Relaxed structures from a DFT study of N on O's site in a stack of amorphous ZrO2 between TiN(001) electrodes with 5.2 more O per nm²

They can include metastable forms and reference structures, such as a clean host or a free molecule. Learned potentials proposed many of the starting structures, and made any amorphous part.

A periodic cell (N66O115Ti65Zr52), relaxed in r2SCAN:
298
Lattice="10.79 0 0 0 10.79 0 -0.3467 -0.4592 28.3002" pbc="T T T"
Ti 3.313 3.366 0.003
Ti 5.033 5.847 -0.001
Ti 6.683 8.27 0.03
N 10.389 0.418 0.095
N 7.91 2.057 0.114
N 1.267 2.942 0.131
N 2.921 5.46 0.122
N 0.436 7.135 0.106
Ti 4.168 9.925 0.107
N 6.245 10.375 0.105
N 3.724 1.266 0.168
N 5.428 3.735 0.161
N 9.593 4.551 0.168
N 7.092 6.227 0.154
N 4.573 7.885 0.227
N 8.745 8.701 0.15
N 2.15 9.503 0.278
N 8.337 0.003 2.157
Ti 10.419 0.407 2.154
N 1.676 0.839 2.192
Ti 3.717 1.267 2.213
N 5.834 1.662 2.153
Ti 7.945 2.08 2.196
N 9.99 2.486 2.17
Ti 1.242 2.888 2.2
N 3.334 3.338 2.155
Ti 5.439 3.736 2.225
N 7.505 4.146 2.182
Ti 9.585 4.569 2.192
N 0.852 5 2.162
Ti 2.904 5.406 2.231
N 5.008 5.812 2.182
Ti 7.112 6.219 2.238
N 9.166 6.645 2.172
Ti 0.42 7.091 2.191
N 2.506 7.475 2.194
N 6.677 8.305 2.182
Ti 8.784 8.731 2.185
N 0.026 9.146 2.218
N 4.18 9.97 2.217
Ti 6.272 10.39 2.227
Ti 4.585 7.875 2.257
Ti 2.061 9.569 2.254
Ti 8.335 0.003 4.314
N 10.404 0.42 4.308
N 3.757 1.249 4.333
Ti 5.842 1.659 4.297
N 7.916 2.074 4.301
Ti 9.989 2.485 4.317
N 1.267 2.912 4.323
Ti 3.339 3.327 4.314
N 5.422 3.737 4.314
Ti 7.508 4.143 4.325
N 9.574 4.567 4.313
Ti 0.85 4.992 4.325
N 2.925 5.401 4.323
Ti 5.003 5.816 4.312
N 7.087 6.227 4.328
Ti 9.166 6.648 4.309
N 0.436 7.065 4.327
Ti 2.5 7.48 4.348
N 4.595 7.891 4.347
Ti 6.679 8.309 4.29
N 8.742 8.717 4.319
Ti 4.182 9.968 4.303
N 6.257 10.378 4.322
Ti 1.676 0.832 4.37
Ti 0.02 9.138 4.374
N 2.101 9.554 4.366
N 8.323 0.002 6.445
Ti 10.398 0.432 6.441
N 5.84 1.666 6.447
Ti 7.919 2.066 6.399
N 9.988 2.49 6.449
Ti 1.262 2.911 6.426
Ti 5.408 3.727 6.397
Ti 9.582 4.567 6.44
Ti 2.92 5.415 6.42
N 5.005 5.806 6.443
Ti 7.105 6.226 6.428
Ti 8.7 8.705 6.44
Ti 6.223 10.372 6.44
N 1.692 0.833 6.495
Ti 3.78 1.228 6.457
N 3.338 3.323 6.474
N 7.496 4.137 6.452
N 0.855 4.985 6.478
N 9.147 6.644 6.457
Ti 0.388 7.044 6.452
N 2.513 7.48 6.492
Ti 4.637 7.908 6.458
N 6.672 8.299 6.469
N 0.027 9.134 6.489
Ti 2.157 9.556 6.463
N 4.185 9.961 6.46
N 9.574 4.54 8.45
N 10.372 0.435 8.464
N 3.797 1.255 8.503
N 7.926 2.063 8.485
N 5.404 3.731 8.465
N 2.927 5.41 8.496
N 7.083 6.142 8.467
N 0.394 7.05 8.535
N 4.607 7.862 8.451
N 8.737 8.749 8.476
N 6.249 10.425 8.463
N 1.254 2.904 8.589
Ti 7.526 4.088 8.636
Ti -0.045 9.119 8.636
N 2.152 9.566 8.647
Ti 8.305 0.05 8.718
Ti 1.693 0.827 8.677
Ti 3.361 3.334 8.72
Ti 4.996 5.763 8.725
Ti 2.552 7.471 8.689
Ti 5.799 1.722 8.792
Ti 9.985 2.491 8.849
Ti 0.834 5.023 8.75
Ti 9.04 6.657 9.02
Ti 6.7 8.261 9.027
Ti 4.408 9.911 9.114
O 7.7 7.528 10.412
O 5.651 8.98 10.434
O 8.146 0.087 10.531
O 1.508 0.828 10.511
O 7.626 3.898 10.486
O 5.059 5.79 10.51
O 2.654 7.664 10.543
O 0.003 9.233 10.486
O 5.88 1.924 10.607
O 3.265 3.242 10.577
O 0.962 4.865 10.579
O 10.026 2.531 10.671
O 9.364 5.935 10.656
O 3.872 10.486 10.852
Zr 2.014 9.61 11.14
Zr 1.332 2.866 11.34
Zr 7.294 5.651 11.566
Zr 7.857 2.02 11.723
Zr 9.229 9.535 11.953
Zr 3.878 6.656 12.089
Zr 4.601 2.729 12.25
Zr 10.624 5.752 12.249
Zr 5.489 9.845 12.318
O 9.272 0.643 12.589
O 6.229 4.009 12.578
O 10.067 7.728 12.566
O 7.396 9.009 12.554
O 2.598 1.929 12.704
O 5.887 6.643 12.692
O 3.797 8.643 12.708
O 6.213 0.961 12.845
O 3.679 4.654 12.936
O 1.771 6.722 12.904
O 1.007 9.96 12.852
O 0.887 4.084 12.989
O 8.764 5.157 12.977
O 8.325 2.612 13.623
O 4.038 0.019 13.973
Zr 2.026 0.574 14.175
Zr 0.431 8.237 14.23
O 4.773 2.732 14.261
O 3.959 6.603 14.279
O 9.32 9.405 14.27
Zr 5.388 4.995 14.379
Zr 2.095 5.251 14.37
O 5.869 9.217 14.43
O 0.363 1.672 14.499
O 0.073 6.134 14.522
Zr 9.265 0.97 14.6
Zr 7.521 8.125 14.561
O 7.155 6.122 14.761
Zr 8.443 4.298 14.946
Zr 3.903 8.69 14.943
O 2.02 9.366 15.018
Zr 5.501 0.987 15.098
O 7.487 0.692 15.751
O 6.683 3.861 15.778
O 9.306 2.694 16.045
O 2.135 6.665 15.958
O 2.224 1.18 16.136
O 1.047 4.235 16.051
O 4.334 4.868 16.244
O -0.095 8.133 16.172
O 10.223 0.296 16.519
O 9.085 5.579 16.478
O 4.583 10.272 16.491
O 4.62 7.716 16.579
O 7.347 8.133 16.619
O 4.82 1.982 16.711
Zr 0.554 2.351 16.679
Zr 0.255 6.152 16.754
Zr 3.471 6.271 17.534
Zr 8.364 1.025 17.647
Zr 5.525 3.648 17.61
Zr -0.01 9.466 17.745
Zr 3.351 0.842 17.853
Zr 8.101 6.652 17.935
Zr 5.594 9.001 17.91
O 2.012 9.815 18.02
O 1.971 2.543 18.315
O 8.905 9.932 18.33
O 6.623 0.095 18.428
O 7.324 2.725 18.425
O 1.52 6.088 18.423
O 10.037 7.437 18.386
O 10.119 1.983 18.467
O 6.644 5.393 18.612
O 4.076 4.733 18.79
O 4.4 7.485 18.993
O 4.528 2.204 19.08
O 9.409 5.132 19.092
O 7.069 8 19.245
O 4.357 10.168 19.175
Zr 2.944 3.463 19.964
Zr 8.244 3.76 19.989
Zr 2.518 9.36 20.043
N 0.201 9.796 20.02
O 2.35 0.713 20.057
Zr 0.106 6.378 20.069
Zr 5.806 0.888 20.151
Zr 0.143 1.197 20.204
Zr 8.521 9.379 20.294
Zr 5.707 6.561 20.413
O 8.794 0.685 20.451
O 9.377 7.612 20.989
O 1.464 7.663 20.993
O 6.663 2.522 21.062
O 1.881 5.095 21.058
O 6.739 10.055 21.084
O 1.376 2.654 21.202
O 9.591 2.869 21.24
O 7.349 5.138 21.218
O 4.128 7.929 21.485
O 3.94 2.745 21.552
O 4.648 5.279 21.561
O 10.126 5.392 21.655
O 4.617 0.245 21.75
O 6.649 7.548 21.922
O 2.262 9.908 21.979
O 0.113 0.682 22.245
Zr 2.745 1.107 22.167
Zr 2.88 6.45 22.322
Zr 0.345 9.142 22.259
O 9.028 9.743 22.435
Zr 8.833 1.212 22.513
Zr 5.731 3.66 22.542
Zr 0.402 3.965 22.507
Zr 5.428 9.291 22.501
Zr 8.403 6.482 22.584
O 7.499 2.552 23.478
O 10.053 7.674 23.565
O 1.972 7.825 23.586
O 1.981 2.067 23.843
O 10.115 2.716 23.771
O 6.757 5.028 23.879
O 1.437 5.202 23.853
O 4.722 2.827 24.039
O 9.437 5.164 24.002
O 3.951 5.828 24.038
O 6.714 10.037 23.976
O 0.739 10.025 24.169
O 3.64 -0.111 24.259
O 7.618 7.472 24.288
O 4.83 8.318 24.331
O 9.188 0.449 24.439
Zr 8.733 9.219 24.518
Zr 0.282 1.173 24.801
Zr 8.404 3.619 24.865
Zr 5.757 6.544 24.888
Zr 2.361 9.122 25.027
Zr 3.671 1.722 25.236
Zr -0.274 6.416 25.236
Zr 2.734 5.188 25.585
Zr 5.706 9.781 25.74
O 9.923 8.209 26.075
O 1.808 1.099 26.225
O 9.73 2.261 26.292
O 0.683 4.787 26.332
O 2.033 7.083 26.265
O 5.296 0.984 26.375
O 3.105 3.331 26.41
O 7.124 3.625 26.408
O 4.658 5.582 26.436
O 8.919 5.802 26.399
O 7.77 10.04 26.36
O 6.185 7.861 26.489
O 3.776 9.428 26.557
O 0.842 9.801 26.602
Ti -0.249 8.752 27.812
Ti 1.385 0.317 27.915
Ti 9.652 2.082 28.077
Ti 0.507 4.54 28.149
Ti 7.968 10.308 28.147
Ti 7.122 3.672 28.16
Ti 8.8 6.175 28.151
Ti 5.479 1.223 28.253
Ti 2.164 7.05 28.29

A periodic cell (N66O115Ti65Zr52), relaxed in HSE06:
298
Lattice="10.79 0 0 0 10.79 0 -0.3467 -0.4592 28.3002" pbc="T T T"
Ti 5.829 1.682 0.007
Ti 5.022 5.871 0.039
N 10.398 0.404 0.11
N 7.927 2.069 0.127
N 1.289 2.937 0.15
N 2.924 5.461 0.136
N 0.454 7.162 0.13
Ti 2.472 7.499 0.126
Ti 6.692 8.282 0.055
N 6.253 10.379 0.125
N 3.763 1.263 0.235
N 5.45 3.745 0.166
N 9.61 4.558 0.174
N 7.097 6.237 0.163
N 8.745 8.718 0.167
Ti 4.184 9.898 0.156
N 4.578 7.896 0.257
N 2.129 9.528 0.26
N 10.003 2.486 2.146
N 3.342 3.347 2.149
N 8.335 0.008 2.172
Ti 10.454 0.37 2.167
N 1.677 0.842 2.168
Ti 3.698 1.274 2.234
N 5.846 1.675 2.159
Ti 7.975 2.122 2.213
Ti 1.25 2.852 2.225
Ti 5.458 3.742 2.235
N 7.52 4.148 2.167
Ti 9.586 4.611 2.197
N 0.862 5.004 2.163
N 5.015 5.814 2.18
Ti 7.159 6.201 2.243
N 9.174 6.657 2.158
Ti 0.378 7.128 2.228
N 2.508 7.481 2.181
N 6.683 8.311 2.184
Ti 8.761 8.71 2.199
N 0.026 9.154 2.235
N 4.186 9.971 2.219
Ti 2.889 5.378 2.261
Ti 4.639 7.885 2.277
Ti 2.08 9.623 2.274
Ti 6.254 10.409 2.256
Ti 8.341 0.028 4.316
N 10.409 0.426 4.297
N 3.768 1.254 4.33
Ti 5.888 1.629 4.285
N 7.914 2.077 4.293
Ti 9.958 2.476 4.3
N 1.275 2.922 4.309
Ti 3.368 3.38 4.307
N 5.429 3.744 4.303
Ti 7.489 4.119 4.317
N 9.578 4.566 4.302
Ti 0.892 5.005 4.317
N 2.931 5.403 4.322
Ti 4.959 5.85 4.299
N 7.085 6.234 4.315
Ti 9.191 6.651 4.298
N 0.439 7.067 4.326
Ti 2.5 7.441 4.325
Ti 6.688 8.346 4.286
N 8.75 8.722 4.325
Ti 4.194 9.936 4.295
N 6.262 10.375 4.331
Ti 1.666 0.846 4.37
N 4.597 7.899 4.352
Ti 0.009 9.139 4.367
N 2.098 9.55 4.362
N 8.322 0.01 6.421
Ti 10.43 0.398 6.421
Ti 3.753 1.232 6.428
N 5.844 1.676 6.429
Ti 7.945 2.102 6.363
N 9.994 2.487 6.422
Ti 1.265 2.864 6.381
Ti 5.413 3.715 6.361
N 7.5 4.131 6.441
Ti 9.574 4.609 6.417
Ti 2.911 5.4 6.383
N 5 5.805 6.421
Ti 7.129 6.201 6.4
Ti 0.357 7.072 6.421
Ti 4.668 7.908 6.442
Ti 8.671 8.657 6.426
Ti 2.183 9.602 6.434
Ti 6.183 10.402 6.418
N 1.688 0.831 6.495
N 3.334 3.333 6.46
N 0.855 4.984 6.455
N 9.147 6.643 6.458
N 2.514 7.478 6.467
N 6.667 8.302 6.461
N 0.021 9.136 6.482
N 4.192 9.959 6.455
N 10.367 0.431 8.429
N 5.402 3.732 8.439
N 9.569 4.54 8.418
N 7.08 6.129 8.429
N 4.608 7.868 8.424
N 6.244 10.438 8.434
N 3.789 1.267 8.477
N 7.926 2.064 8.453
N 2.914 5.418 8.462
N 0.394 7.053 8.507
N 8.73 8.737 8.456
Ti 1.704 0.838 8.648
N 1.259 2.899 8.554
Ti 7.512 4.073 8.62
Ti -0.06 9.116 8.618
N 2.135 9.561 8.608
Ti 8.292 0.07 8.688
Ti 3.356 3.339 8.703
Ti 0.851 5.017 8.718
Ti 4.984 5.753 8.7
Ti 2.537 7.464 8.669
Ti 5.779 1.736 8.777
Ti 9.992 2.496 8.822
Ti 9.031 6.618 9.012
Ti 6.714 8.234 9.008
Ti 4.436 9.89 9.093
O 7.671 7.47 10.369
O 5.683 8.993 10.391
O 8.144 0.078 10.484
O 1.526 0.823 10.465
O 7.615 3.886 10.452
O 0.951 4.858 10.53
O 4.993 5.803 10.459
O 2.643 7.67 10.503
O -0.009 9.255 10.45
O 5.848 1.921 10.575
O 10.072 2.522 10.608
O 3.258 3.245 10.554
O 9.363 5.927 10.633
O 3.873 10.439 10.802
Zr 2.006 9.617 11.086
Zr 1.339 2.86 11.301
Zr 7.289 5.594 11.585
Zr 7.786 1.988 11.745
Zr 9.203 9.521 11.929
Zr 3.858 6.641 12.09
Zr 10.623 5.736 12.226
Zr 4.578 2.729 12.263
Zr 5.498 9.812 12.304
O 6.236 3.956 12.55
O 10.104 7.728 12.507
O 7.395 8.959 12.515
O 9.211 0.625 12.566
O 2.583 1.908 12.689
O 5.845 6.525 12.668
O 3.84 8.614 12.683
O 6.212 0.934 12.802
O 1.08 9.934 12.83
O 0.883 4.062 12.923
O 1.78 6.683 12.871
O 3.685 4.634 12.953
O 8.765 5.124 12.95
O 8.299 2.582 13.617
O 4.066 -0.002 13.963
Zr 2.062 0.544 14.181
O 4.774 2.714 14.25
Zr 0.459 8.213 14.165
O 9.325 9.4 14.193
O 3.939 6.613 14.274
Zr 5.363 5.009 14.404
Zr 2.074 5.208 14.35
O 5.886 9.148 14.376
O 0.338 1.539 14.51
O 0.07 6.116 14.454
Zr 9.214 0.919 14.59
Zr 7.562 8.137 14.585
O 7.185 6.156 14.744
Zr 8.416 4.256 14.926
Zr 3.95 8.677 14.943
O 2.052 9.329 15.027
Zr 5.489 0.995 15.14
O 7.459 0.673 15.757
O 6.672 3.893 15.761
O 0.997 4.151 15.889
O 9.284 2.629 15.995
O 2.097 6.533 15.962
O 2.24 1.179 16.13
O -0.127 8.111 16.056
O 4.33 4.91 16.23
O 4.663 10.24 16.437
O 10.079 0.173 16.522
O 9.092 5.456 16.499
Zr 0.528 2.346 16.583
O 4.564 7.71 16.633
O 7.354 8.198 16.61
O 4.823 1.993 16.736
Zr 0.22 6.131 16.715
Zr 5.425 3.752 17.619
Zr 3.285 6.418 17.635
Zr 8.425 0.999 17.678
Zr 0.043 9.369 17.7
Zr 5.667 9.036 17.84
Zr 3.319 1.037 17.949
Zr 8.062 6.529 17.932
O 1.908 8 18.244
O 1.837 2.589 18.276
O 9.991 7.393 18.259
O 10.089 2.074 18.423
O 1.197 5.564 18.418
O 6.821 -0.082 18.455
O 7.311 2.615 18.491
O 6.569 5.32 18.599
N 1.509 -0.296 18.658
O 3.885 4.814 18.723
O 9.391 10.215 18.881
O 4.337 10.316 19.046
O 4.598 2.392 19.092
O 4.445 7.662 19.109
O 7.134 7.955 19.167
O 9.143 5.321 19.278
Zr 2.802 9.062 19.724
Zr 0.557 1.224 19.773
Zr 2.852 3.539 19.998
Zr 8.055 3.781 20.046
Zr 0.116 6.482 19.979
O 2.68 1.343 20.087
Zr 5.959 0.949 20.163
Zr 8.232 9.385 20.538
Zr 5.836 6.822 20.556
O 10.083 8.302 20.718
O 7.995 0.718 20.767
O 1.673 7.641 20.96
O 6.221 9.776 20.964
O 6.426 2.773 21.051
O 1.748 5.122 21.13
O 1.176 2.712 21.212
O 9.389 3.011 21.332
O 7.161 5.181 21.306
O 4.562 5.433 21.421
O 0.065 0.335 21.559
O 2.416 9.962 21.574
O 3.714 3.068 21.744
O 10.022 5.678 21.673
O 7.32 7.652 21.679
O 4.402 7.896 21.739
O 4.708 0.658 21.861
Zr 2.762 1.206 22.099
Zr 0.553 9.056 22.238
Zr 2.878 6.408 22.334
Zr 0.254 4.113 22.432
Zr 9.034 1.183 22.506
Zr 5.536 3.874 22.458
O 8.897 9.773 22.475
Zr 5.122 9.601 22.681
Zr 8.251 6.247 22.809
O 2.017 7.932 23.486
O 7.741 2.38 23.59
O 10.014 7.686 23.606
O 10.388 2.551 23.727
O 6.667 5.166 23.786
O 1.415 5.292 23.846
O 2.137 1.96 23.912
O 3.949 5.764 24.028
O 6.649 9.982 24.005
O 1.124 10.211 23.974
O 4.875 2.9 24.09
O 9.498 4.987 24.084
O 3.889 -0.164 24.273
O 7.527 7.443 24.347
O 9.476 0.3 24.428
O 4.708 8.306 24.451
Zr 8.651 9.203 24.487
Zr 0.479 1.112 24.963
Zr 8.65 3.329 24.969
Zr 5.691 6.571 24.957
Zr 2.452 9.094 25.053
Zr 3.805 1.796 25.197
Zr -0.22 6.46 25.267
Zr 2.704 5.21 25.586
Zr 5.677 9.802 25.809
O 9.98 8.295 26.065
O 1.944 7.113 26.159
O 2.021 1.161 26.343
O 9.826 2.173 26.337
O 5.31 0.994 26.437
O 3.168 3.381 26.394
O 7.258 3.645 26.398
O 0.694 4.785 26.358
O 8.999 5.941 26.448
O 7.759 10.077 26.367
O 4.595 5.644 26.473
O 6.172 7.891 26.534
O 0.853 9.971 26.529
O 3.764 9.455 26.614
Ti -0.213 8.84 27.76
Ti 1.462 0.362 27.956
Ti 7.145 3.677 28.138
Ti 9.682 2.071 28.178
Ti 0.536 4.534 28.176
Ti 8.844 6.209 28.179
Ti 7.958 10.317 28.152
Ti 2.976 2.945 28.27

A periodic cell (N66O115Ti65Zr52), relaxed in HSE06:
298
Lattice="10.79 0 0 0 10.79 0 -0.3467 -0.4592 28.3002" pbc="T T T"
Ti 3.292 3.41 0.021
Ti 5.006 5.86 0.026
N 10.37 0.399 0.13
N 7.889 2.051 0.138
N 2.902 5.456 0.142
N 0.413 7.147 0.134
Ti 2.474 7.487 0.055
Ti 6.665 8.273 0.055
Ti 4.15 9.887 0.12
N 6.221 10.37 0.123
N 3.7 1.26 0.192
N 1.256 2.941 0.158
N 5.414 3.731 0.179
N 9.578 4.547 0.193
N 7.07 6.226 0.178
N 8.709 8.698 0.183
N 4.555 7.882 0.251
N 2.132 9.498 0.302
N 8.306 0 2.177
Ti 10.432 0.373 2.163
N 1.646 0.835 2.182
Ti 3.662 1.252 2.223
N 5.81 1.665 2.154
Ti 7.951 2.111 2.221
N 9.972 2.479 2.179
Ti 1.209 2.851 2.225
N 3.311 3.34 2.159
Ti 5.429 3.722 2.243
N 7.488 4.137 2.175
Ti 9.556 4.599 2.207
N 0.835 5.001 2.171
N 4.987 5.807 2.189
N 9.146 6.648 2.163
Ti 0.359 7.117 2.225
N 2.486 7.471 2.2
N 6.651 8.305 2.186
Ti 8.729 8.698 2.208
N -0.001 9.146 2.227
N 4.16 9.967 2.212
Ti 2.867 5.395 2.268
Ti 7.125 6.192 2.256
Ti 4.6 7.888 2.281
Ti 2.068 9.601 2.274
Ti 6.212 10.407 2.255
Ti 8.316 0.016 4.319
N 10.381 0.422 4.303
N 3.739 1.249 4.326
Ti 5.854 1.625 4.288
N 7.885 2.07 4.298
Ti 9.933 2.463 4.319
N 1.246 2.918 4.311
Ti 3.339 3.375 4.308
N 5.4 3.738 4.308
Ti 7.459 4.117 4.322
N 9.55 4.56 4.31
Ti 0.868 4.993 4.325
N 2.903 5.4 4.325
Ti 4.928 5.842 4.306
N 7.057 6.23 4.319
Ti 9.163 6.653 4.303
N 0.414 7.063 4.327
Ti 2.473 7.435 4.336
Ti 6.661 8.338 4.29
N 8.722 8.717 4.328
Ti 4.166 9.935 4.3
N 6.233 10.37 4.331
Ti 1.635 0.847 4.383
N 4.568 7.894 4.355
Ti -0.019 9.142 4.374
N 2.071 9.546 4.37
N 8.296 0.006 6.429
Ti 10.398 0.398 6.428
Ti 3.732 1.221 6.434
N 5.818 1.673 6.436
Ti 7.919 2.1 6.369
N 9.967 2.485 6.439
Ti 1.231 2.868 6.387
Ti 5.391 3.706 6.363
N 7.473 4.128 6.448
Ti 9.545 4.608 6.421
Ti 2.885 5.407 6.385
N 4.973 5.803 6.423
Ti 7.104 6.193 6.397
Ti 0.331 7.066 6.422
Ti 4.639 7.917 6.445
Ti 8.642 8.656 6.424
Ti 2.159 9.595 6.442
Ti 6.159 10.406 6.422
N 1.662 0.83 6.499
N 3.309 3.331 6.461
N 0.828 4.984 6.464
N 9.12 6.643 6.463
N 2.488 7.48 6.48
N 6.641 8.3 6.466
N -0.008 9.134 6.485
N 4.167 9.958 6.465
N 10.339 0.433 8.436
N 5.381 3.73 8.441
N 9.545 4.545 8.426
N 7.052 6.128 8.418
N 4.588 7.874 8.43
N 6.224 10.445 8.442
N 3.767 1.27 8.477
N 7.901 2.063 8.468
N 2.886 5.42 8.459
N 0.373 7.052 8.509
N 8.7 8.73 8.462
Ti 1.676 0.852 8.626
N 1.233 2.904 8.559
Ti 7.486 4.081 8.614
Ti -0.093 9.117 8.599
N 2.1 9.566 8.617
Ti 8.267 0.07 8.707
Ti 3.337 3.344 8.685
Ti 0.831 5.015 8.705
Ti 4.96 5.755 8.689
Ti 2.507 7.459 8.673
Ti 5.763 1.739 8.781
Ti 9.961 2.496 8.827
Ti 9.022 6.614 9.006
Ti 6.703 8.213 8.995
Ti 4.429 9.88 9.096
O 4.925 5.797 10.439
O 7.644 7.419 10.365
O 5.7 8.99 10.393
O -0.05 9.261 10.446
O 8.143 0.081 10.514
O 1.509 0.844 10.461
O 3.248 3.254 10.544
O 7.623 3.916 10.454
O 0.956 4.856 10.536
O 2.624 7.69 10.514
O 5.848 1.93 10.594
O 10.046 2.528 10.625
O 9.408 5.964 10.642
O 3.862 10.414 10.806
Zr 1.956 9.646 11.033
Zr 1.336 2.878 11.293
Zr 7.365 5.601 11.605
Zr 7.816 2.011 11.757
Zr 9.232 9.536 11.954
Zr 3.87 6.638 12.069
Zr 4.585 2.752 12.229
Zr -0.109 5.766 12.215
Zr 5.543 9.809 12.283
O 6.283 3.953 12.549
O 10.138 7.745 12.538
O 7.429 8.93 12.541
O 9.228 0.632 12.6
O 5.847 6.475 12.633
O 2.614 1.92 12.662
O 3.954 8.582 12.714
O 6.272 0.922 12.823
O 1.051 9.956 12.805
O 0.928 4.099 12.948
O 3.71 4.63 12.946
O 1.815 6.704 12.891
O 8.857 5.118 12.952
O 8.348 2.625 13.631
O 4.085 0.002 13.934
Zr 2.075 0.56 14.121
O 4.827 2.708 14.22
Zr 0.473 8.249 14.204
Zr 5.439 5.014 14.334
O 3.987 6.582 14.281
O 9.362 9.39 14.263
Zr 2.114 5.25 14.364
O 5.943 9.243 14.439
O 0.398 1.62 14.483
O 0.126 6.163 14.518
Zr 9.285 1.006 14.602
O 7.242 6.192 14.649
Zr 7.597 8.172 14.637
Zr 8.51 4.326 14.944
Zr 3.978 8.689 14.911
O 2.092 9.339 14.946
Zr 5.543 0.97 15.055
O 6.749 3.944 15.744
O 7.519 0.706 15.761
O 9.369 2.722 16.009
O 1.059 4.223 16.026
O 2.187 6.601 15.977
O 2.282 1.195 16.068
O -0.006 8.159 16.169
O 4.453 4.909 16.262
O 10.207 0.301 16.507
O 9.123 5.614 16.494
O 4.633 10.294 16.474
Zr 0.594 2.332 16.65
O 4.593 7.767 16.605
O 4.898 2.003 16.658
Zr 0.308 6.176 16.748
O 7.359 8.101 16.666
Zr 3.531 6.25 17.546
Zr 5.575 3.643 17.589
Zr 8.371 1.024 17.662
Zr -0.014 9.495 17.742
Zr 3.422 0.835 17.759
Zr 5.632 8.98 17.942
Zr 8.17 6.632 18.013
O 1.975 9.934 18.003
O 2.004 2.522 18.265
O 10.164 1.938 18.448
O 7.386 2.756 18.383
O 1.561 6.078 18.42
O 10.105 7.442 18.387
O 8.918 9.944 18.354
O 6.627 0.108 18.483
O 6.721 5.354 18.702
O 4.099 4.679 18.776
O 4.535 2.172 19.015
O 4.545 7.411 18.989
O 4.322 10.151 19.143
O 9.421 5.176 19.162
O 7.136 8.002 19.264
Zr 2.954 3.394 19.921
Zr 8.216 3.789 20.004
Zr 2.423 9.484 20.038
N 0.227 9.838 20.025
O 2.356 0.792 20.12
Zr 0.191 6.385 20.087
Zr 5.729 0.876 20.19
Zr 0.148 1.237 20.228
Zr 8.548 9.41 20.325
O 8.85 0.69 20.487
Zr 5.769 6.539 20.464
O 6.631 2.546 20.994
O 1.505 7.71 20.986
O 9.471 7.66 21.011
O 1.936 5.125 21.059
O 6.769 10.102 21.1
O 1.385 2.7 21.223
O 9.591 2.9 21.234
O 7.406 5.148 21.302
O 3.983 2.678 21.489
O 4.22 7.867 21.536
O 4.711 5.256 21.607
O 10.21 5.443 21.701
O 4.609 0.172 21.787
O 6.752 7.59 21.893
O 2.238 9.947 21.991
Zr 2.764 1.117 22.222
O 0.117 0.715 22.272
Zr 2.913 6.471 22.336
Zr 0.358 9.148 22.307
Zr 8.87 1.21 22.527
Zr 5.718 3.619 22.543
Zr 0.414 3.969 22.539
Zr 5.5 9.249 22.508
O 9.045 9.746 22.461
Zr 8.496 6.549 22.572
O 7.476 2.532 23.422
O 10.065 7.704 23.623
O 1.992 7.859 23.578
O 10.074 2.747 23.798
O 1.95 2.078 23.868
O 1.433 5.189 23.889
O 4.67 2.735 23.98
O 6.691 4.936 23.993
O 9.392 5.207 24.03
O 6.721 10.023 24.018
O 3.934 5.853 24.076
O 0.732 10.039 24.201
O 3.574 -0.1 24.313
O 7.619 7.453 24.284
O 4.868 8.323 24.341
O 9.188 0.446 24.448
Zr 8.71 9.227 24.557
Zr 0.262 1.196 24.826
Zr 8.298 3.665 24.802
Zr 5.745 6.543 24.925
Zr 2.328 9.125 25.061
Zr 3.644 1.719 25.272
Zr 10.469 6.415 25.306
Zr 2.702 5.215 25.611
Zr 5.692 9.772 25.768
O 9.905 8.224 26.119
O 1.79 1.106 26.253
O 9.784 2.185 26.35
O 1.997 7.086 26.288
O 5.259 0.972 26.406
O 3.091 3.344 26.424
O 7.168 3.588 26.444
O 0.657 4.809 26.376
O 7.745 10.037 26.398
O 4.63 5.596 26.468
O 8.892 5.831 26.452
O 6.167 7.858 26.512
O 3.761 9.408 26.577
O 0.821 9.818 26.644
Ti -0.254 8.772 27.841
Ti 1.384 0.334 27.931
Ti 9.647 2.079 28.101
Ti 7.102 3.651 28.183
Ti 0.499 4.537 28.187
Ti 8.787 6.176 28.196
Ti 7.929 10.31 28.184
Ti 5.45 1.207 28.282
